Relaxed structures: Pd2Si on InAlAs2(001)

The contact is strained to fit the semiconductor's face, in one or more orientations, and the learned potential PET-MAD chose the terminations. DFT then relaxed each cell, with the semiconductor's middle held.

A periodic cell with two interfaces (Al18As34In21Pd64Si28), relaxed in r2SCAN:
165
Lattice="4.1556 8.3112 0 -8.3112 4.1556 0 -1.0284 -3.7157 36.4972" pbc="T T T"
As -6.233 4.156 0
As -2.078 4.156 0
As 2.078 4.156 0
As -2.078 8.311 0
As 2.078 8.311 0
In -2.078 2.078 1.603
In -6.233 6.233 1.603
In -2.078 6.233 1.603
In 2.078 6.233 1.603
In -2.078 10.389 1.603
As -4.156 2.078 3.206
As 0 2.078 3.206
As -4.156 6.233 3.206
As 0 6.233 3.206
As -4.156 10.389 3.206
Al 0 0 4.554
Al -4.156 4.156 4.554
Al 0 4.156 4.554
Al -4.156 8.311 4.554
Al 0 8.311 4.554
As -6.224 4.106 5.901
As -2.088 4.117 5.897
As 2.084 4.16 5.925
As -2.084 8.309 5.95
As 2.059 8.355 5.89
In -6.324 6.185 7.488
In -1.991 6.183 7.5
In 1.99 6.293 7.488
In -2.1 2.075 7.572
In -2.103 10.382 7.59
As -4.155 5.998 9.058
As -0.03 2.114 9.161
As -0.009 6.18 9.215
As -4.257 10.781 9.176
As -4.152 1.884 9.357
In -4.721 8.407 10.249
Al 0.262 4.141 10.52
Al -3.441 3.937 10.616
Al -6.335 2.798 10.763
Pd 0.453 8.065 10.79
Pd -0.128 0.36 10.936
Pd -2.447 6.635 11.048
Pd -5.575 5.398 11.192
Pd -1.281 2.974 12.239
Si -2.168 0.724 12.319
Pd -4.342 1.97 12.399
Pd 1.935 3.882 12.379
Pd -3.165 9.21 12.402
Si -1.147 8.041 12.506
Si 0.844 1.747 12.612
Pd 2.726 6.615 12.581
Si -4.187 6.966 12.65
Pd -0.279 5.615 12.659
Pd -3.418 4.589 12.976
Pd -6.648 3.515 13.061
Pd -0.563 0.486 14.13
Pd 0.682 7.859 14.062
Pd -5.592 5.754 14.201
Pd -2.313 6.775 14.192
Si 1.489 5.451 14.384
Si -1.537 4.454 14.464
Si -3.968 10.595 14.457
Si -4.794 3.372 14.56
Pd -2.628 2.203 14.694
Pd 0.419 3.082 14.697
Pd -4.639 8.292 14.703
Pd -1.602 9.392 14.804
Pd -6.854 4.101 16.067
Pd -3.609 5.193 16.1
Pd -0.391 6.142 16.055
Pd 2.487 7.183 16.089
Si -3.775 0.289 16.391
Si -0.756 1.274 16.414
Si -2.667 7.561 16.438
Si -5.795 6.437 16.475
Pd 1.79 4.528 16.715
Pd -4.488 2.573 16.805
Pd -1.379 3.587 16.783
Pd -3.577 9.791 16.77
Pd -0.233 -0.191 18.328
Pd 0.698 2.467 18.319
Si -6.417 2.829 18.288
Si -0.028 4.913 18.316
Pd -5.344 4.964 18.331
Pd -2.141 6.079 18.331
Pd -1.42 8.766 18.275
Pd -2.428 1.512 18.37
Si -3.188 3.914 18.374
Si 2.947 5.899 18.392
Pd 0.877 7.161 18.361
Pd -4.492 7.657 18.409
Pd -4.566 2.559 19.874
Pd -1.329 3.613 19.922
Pd -3.468 9.793 19.926
Pd 1.701 4.517 19.982
Si -5.855 6.441 20.195
Si -2.621 7.548 20.232
Si -3.752 0.311 20.255
Si -0.744 1.291 20.26
Pd -1.573 -1.186 20.62
Pd -6.866 4.123 20.568
Pd -3.646 5.183 20.583
Pd -0.446 6.21 20.624
Pd -5.703 1.012 21.898
Pd -2.66 2.196 21.949
Pd -4.705 8.373 22.025
Pd 0.392 3.203 22.122
Si -4.904 3.353 22.122
Si -7.897 2.338 22.24
Si -1.649 4.427 22.234
Si 1.504 5.448 22.266
Pd -3.396 -0.458 22.541
Pd -0.487 0.514 22.541
Pd -5.678 5.773 22.461
Pd -2.389 6.769 22.516
Pd -3.544 4.554 23.668
Pd -6.597 3.612 23.846
Pd -0.244 5.635 23.903
Pd -1.414 -1.666 24.019
Si -4.264 6.956 23.997
Si -1.049 7.999 24.1
Si 0.859 1.745 24.192
Si -2.199 0.712 24.303
Pd -7.288 0.877 24.261
Pd -4.288 1.844 24.287
Pd -1.279 2.899 24.461
Pd 1.934 3.951 24.487
Pd -2.379 6.647 25.557
Pd -5.477 5.649 25.665
Pd -0.399 0.419 25.879
In -3.176 4.098 26.222
In -6.598 2.696 26.313
In 1.179 6.081 26.265
In -4.231 8.332 26.52
In 0.531 2.945 26.799
Pd -1.84 2.389 27.696
As -1.014 6.59 27.722
As -0.801 -1.615 27.808
As -4.634 2.44 28.06
As -5.497 6.584 28.152
Al -1.08 4.423 29.007
Al -1.01 0.546 29.115
Al -5.055 0.289 29.203
Al -5.107 4.456 29.42
Al -5.207 8.766 29.392
As -7.188 0.434 30.564
As -3.025 0.405 30.609
As -7.283 4.585 30.577
As -2.996 4.606 30.63
As 0.952 4.608 30.572
In -3.106 -1.638 32.199
In -7.262 2.518 32.199
In -3.106 2.518 32.199
In 1.049 2.518 32.199
In -3.106 6.673 32.199
As -1.028 -1.638 33.802
As -5.184 2.518 33.802
As -1.028 2.518 33.802
As -5.184 6.673 33.802
As -1.028 6.673 33.802
Al -5.184 0.44 35.15
Al -1.028 0.44 35.15
Al -5.184 4.596 35.15
Al -1.028 4.596 35.15
Al -5.184 8.751 35.15
